Relaxed structures from a DFT study of Si2H6 adsorbed on Ni-terminated δ-Ni2Si(100) (axes b < a < c)

They can include metastable forms and reference structures, such as a clean host or a free molecule. Learned potentials proposed many of the starting structures, and made any amorphous part.

A slab (H6Ni48Si26), relaxed in rev-vdW-DF2 with the first 32 atoms held:
80
Lattice="10.2355 0 0 -0.551 10.2207 0 0 0 22.5" pbc="T T F"
Ni 0.311 1.679 6
Ni 7.85 4.234 6
Ni 5.154 6.789 6
Ni 2.457 9.344 6
Ni 4.737 0.949 6.646
Ni 2.041 3.504 6.646
Ni 9.58 6.059 6.646
Ni 6.883 8.614 6.646
Si 9.008 0.055 6.872
Si 6.311 2.61 6.872
Si 3.615 5.165 6.872
Si 0.918 7.72 6.872
Si 2.542 1.332 7.232
Si -0.155 3.887 7.232
Si 7.384 6.443 7.232
Si 4.687 8.998 7.232
Ni 8.507 2.226 7.459
Ni 5.81 4.782 7.459
Ni 3.114 7.337 7.459
Ni 0.417 9.892 7.459
Ni 6.777 0.401 8.104
Ni 4.081 2.956 8.104
Ni 1.384 5.511 8.104
Ni 8.923 8.067 8.104
Ni 0.762 2.154 8.508
Ni 8.3 4.709 8.508
Ni 5.604 7.264 8.508
Ni 2.907 9.819 8.508
Ni 9.268 0.329 9.154
Ni 6.571 2.884 9.154
Ni 3.874 5.439 9.154
Ni 1.178 7.994 9.154
Si 2.311 3.771 9.338
Si 9.832 6.325 9.276
Si 7.135 8.899 9.338
Si 4.998 1.223 9.367
Si 3.357 7.593 9.733
Si 0.66 10.149 9.733
Si 8.744 2.465 9.799
Si 6.036 5.031 9.799
Ni 2.777 1.577 9.942
Ni 0.094 4.137 9.911
Ni 7.62 6.704 9.911
Ni 4.919 9.246 9.943
Ni 7.175 0.859 10.532
Ni 4.516 3.378 10.532
Ni 1.906 5.957 10.606
Ni 9.34 8.612 10.606
Ni 2.426 9.311 11.025
Ni 0.347 1.597 11.091
Ni 7.886 4.271 11.056
Ni 5.07 6.821 11.091
Ni 9.554 6.032 11.482
Ni 4.675 0.882 11.599
Ni 1.989 3.474 11.562
Ni 6.857 8.561 11.562
Si 0.865 7.665 11.877
Ni 8.467 2.192 12.222
Si -0.183 3.863 12.235
Ni 5.778 4.74 12.222
Si 3.537 5.102 12.221
Si 7.362 6.413 12.236
Si 8.398 10.195 12.221
Si 2.497 1.301 12.267
Si 6.22 2.514 12.291
Si 4.659 8.95 12.267
Ni 3.057 7.343 12.612
Ni 0.427 9.836 12.612
Ni 6.744 0.334 12.873
Ni 4.016 2.919 12.873
Ni 1.318 5.491 12.968
Ni 8.908 8 12.968
H 3.253 7.931 14.045
H 1.005 10.064 14.044
H 0.988 5.485 14.493
H 8.917 7.674 14.494
Si 1.86 6.995 14.603
Si 0.144 8.624 14.604
H 2.52 6.657 15.903
H -0.229 9.266 15.903

A slab (H6Ni48Si26), relaxed in rev-vdW-DF2 with the first 32 atoms held:
80
Lattice="10.2355 0 0 -0.551 10.2207 0 0 0 22.5" pbc="T T F"
Ni 0.311 1.679 6
Ni 7.85 4.234 6
Ni 5.154 6.789 6
Ni 2.457 9.344 6
Ni 4.737 0.949 6.646
Ni 2.041 3.504 6.646
Ni 9.58 6.059 6.646
Ni 6.883 8.614 6.646
Si 9.008 0.055 6.872
Si 6.311 2.61 6.872
Si 3.615 5.165 6.872
Si 0.918 7.72 6.872
Si 2.542 1.332 7.232
Si -0.155 3.887 7.232
Si 7.384 6.443 7.232
Si 4.687 8.998 7.232
Ni 8.507 2.226 7.459
Ni 5.81 4.782 7.459
Ni 3.114 7.337 7.459
Ni 0.417 9.892 7.459
Ni 6.777 0.401 8.104
Ni 4.081 2.956 8.104
Ni 1.384 5.511 8.104
Ni 8.923 8.067 8.104
Ni 0.762 2.154 8.508
Ni 8.3 4.709 8.508
Ni 5.604 7.264 8.508
Ni 2.907 9.819 8.508
Ni 9.268 0.329 9.154
Ni 6.571 2.884 9.154
Ni 3.874 5.439 9.154
Ni 1.178 7.994 9.154
Si 2.289 3.766 9.235
Si 5.016 1.22 9.353
Si 9.835 6.352 9.353
Si 7.146 8.891 9.384
Si 6.057 5.041 9.719
Si 3.359 7.597 9.719
Si 8.72 2.479 9.811
Si 0.658 10.118 9.811
Ni 2.799 1.577 9.891
Ni 0.076 4.157 9.891
Ni 7.62 6.69 9.949
Ni 4.922 9.247 9.949
Ni 7.204 0.818 10.536
Ni 9.317 8.515 10.536
Ni 4.651 3.391 10.653
Ni 1.787 6.104 10.653
Ni 5.162 6.798 10.978
Ni 0.3 1.667 11.078
Ni 7.733 4.276 11.115
Ni 2.505 9.23 11.115
Ni 1.961 3.42 11.413
Ni 4.685 0.948 11.586
Ni 9.582 6.007 11.586
Ni 6.834 8.563 11.624
Si 3.526 5.072 11.734
Si 2.486 1.234 12.177
Ni 8.422 2.177 12.24
Si 9.986 3.826 12.177
Ni 0.372 9.805 12.24
Si 6.185 2.593 12.34
Si 7.394 6.406 12.269
Si 0.908 7.593 12.34
Si 4.65 9.005 12.268
Si 8.368 10.182 12.325
Ni 5.672 4.886 12.578
Ni 3.225 7.204 12.578
Ni 6.708 0.387 12.904
Ni 8.913 7.997 12.904
Ni 3.837 2.955 12.971
Ni 1.395 5.268 12.971
H 5.979 5.077 14.055
H 3.4 7.52 14.055
Si 4.383 5.976 14.211
H 3.394 2.699 14.435
H 1.163 4.812 14.435
Si 2.805 4.311 14.611
H 5.055 6.685 15.354
H 2.477 3.965 16.034
